Relaxed structures: Fm-3m Ag(110) on R-3c AlF3(11-20)

3 cells of Ag(110) on 1 of AlF3(11-20), with [1-1-2] along [1-10-1]; the film is strained by +1.9% and −4.1% in the plane and +1.9% along its normal. The learned potential PET-MAD placed the film on the substrate, for up to three pairs of terminations. DFT then relaxed up to 6 Å on each side of the interface, with the rest of the substrate held and the rest of the film rigid, and the same atoms of each slab alone.

The interface (Ag24Al16F48), relaxed in r2SCAN+rVV10:
88
Lattice="4.9969 0 0 0.3954 6.9142 0 0 0 46.08" pbc="T T F"
F 3.229 2.94 7.07
F 1.612 0.502 7.248
F 2.826 5.192 8.108
Al 2.729 3.441 8.548
Al 2.449 0.018 8.584
F 2.645 1.727 9.19
F 1.181 3.756 9.367
F 4.425 6.61 9.369
F 3.766 3.814 9.927
F 1.857 6.534 9.99
F 0.115 1.722 10.429
Al 4.974 0.002 10.899
Al 0.222 3.446 10.889
F 5.286 5.179 11.363
F 3.484 0.338 11.831
F 1.708 3.12 11.831
F 4.191 3.111 12.339
F 0.991 0.34 12.36
F 2.795 5.186 12.816
Al 2.498 0 13.3
Al 2.696 3.457 13.3
F 2.597 1.729 13.785
F 1.215 3.806 14.257
F 4.376 6.565 14.257
F 3.713 3.806 14.741
F 1.877 6.565 14.741
F 0.099 1.729 15.213
Al 0 0 15.698
Al 0.198 3.457 15.698
F 0.297 5.186 16.182
F 3.515 0.349 16.654
F 1.679 3.108 16.654
F 1.017 0.349 17.139
F 4.178 3.108 17.139
F 2.795 5.186 17.611
Al 2.498 0 18.095
Al 2.696 3.457 18.095
F 2.597 1.729 18.58
F 1.215 3.806 19.052
F 4.376 6.565 19.052
F 3.713 3.806 19.536
F 1.877 6.565 19.536
F 0.099 1.729 20.008
Al 0 0 20.493
Al 0.198 3.457 20.493
F 0.297 5.186 20.979
F 3.495 0.348 21.435
F 1.699 3.108 21.435
F 0.99 0.338 21.957
F 4.204 3.119 21.957
F 2.795 5.186 22.421
Al 2.478 0.006 22.893
Al 2.717 3.451 22.892
F 2.597 1.729 23.356
F 1.236 3.843 23.802
F 4.354 6.529 23.803
F 3.673 3.759 24.418
F 1.916 6.613 24.418
F 5.095 1.729 24.599
Al 4.945 0.01 25.208
Al 0.25 3.448 25.208
F 5.292 5.186 25.701
F 4.027 0.533 26.49
F 1.171 2.926 26.487
Ag 5.089 1.734 28.882
Ag 1.92 4.052 28.853
Ag 3.656 6.331 28.853
Ag 2.591 1.734 30.249
Ag 4.396 4.043 30.234
Ag 1.18 6.34 30.234
Ag 5.089 1.734 31.75
Ag 1.887 4.039 31.753
Ag 3.69 6.343 31.753
Ag 2.591 1.734 33.203
Ag 4.387 4.037 33.201
Ag 1.191 6.345 33.201
Ag 5.09 1.734 34.678
Ag 1.89 4.039 34.678
Ag 3.688 6.344 34.678
Ag 2.596 1.738 36.136
Ag 4.393 4.043 36.136
Ag 1.194 6.348 36.136
Ag 5.092 1.738 37.645
Ag 1.893 4.042 37.645
Ag 3.69 6.347 37.645
Ag 2.592 1.738 39.02
Ag 4.39 4.043 39.02
Ag 1.19 6.347 39.02

The strained slab of Fm-3m Ag(110) alone (Ag24), relaxed in r2SCAN+rVV10:
24
Lattice="4.9969 0 0 0.3954 6.9142 0 0 0 24" pbc="T T F"
Ag 5.093 1.739 6.919
Ag 1.9 4.041 6.92
Ag 3.685 6.343 6.917
Ag 2.596 1.735 8.295
Ag 4.397 4.041 8.3
Ag 1.189 6.347 8.295
Ag 5.094 1.734 9.81
Ag 1.894 4.04 9.807
Ag 3.69 6.344 9.81
Ag 2.594 1.733 11.265
Ag 4.391 4.038 11.267
Ag 1.191 6.341 11.264
Ag 5.091 1.731 12.741
Ag 1.891 4.036 12.741
Ag 3.689 6.34 12.741
Ag 2.597 1.735 14.2
Ag 4.394 4.039 14.2
Ag 1.195 6.344 14.2
Ag 5.093 1.734 15.709
Ag 1.894 4.039 15.709
Ag 3.691 6.344 15.709
Ag 2.594 1.734 17.083
Ag 4.391 4.039 17.083
Ag 1.191 6.344 17.083
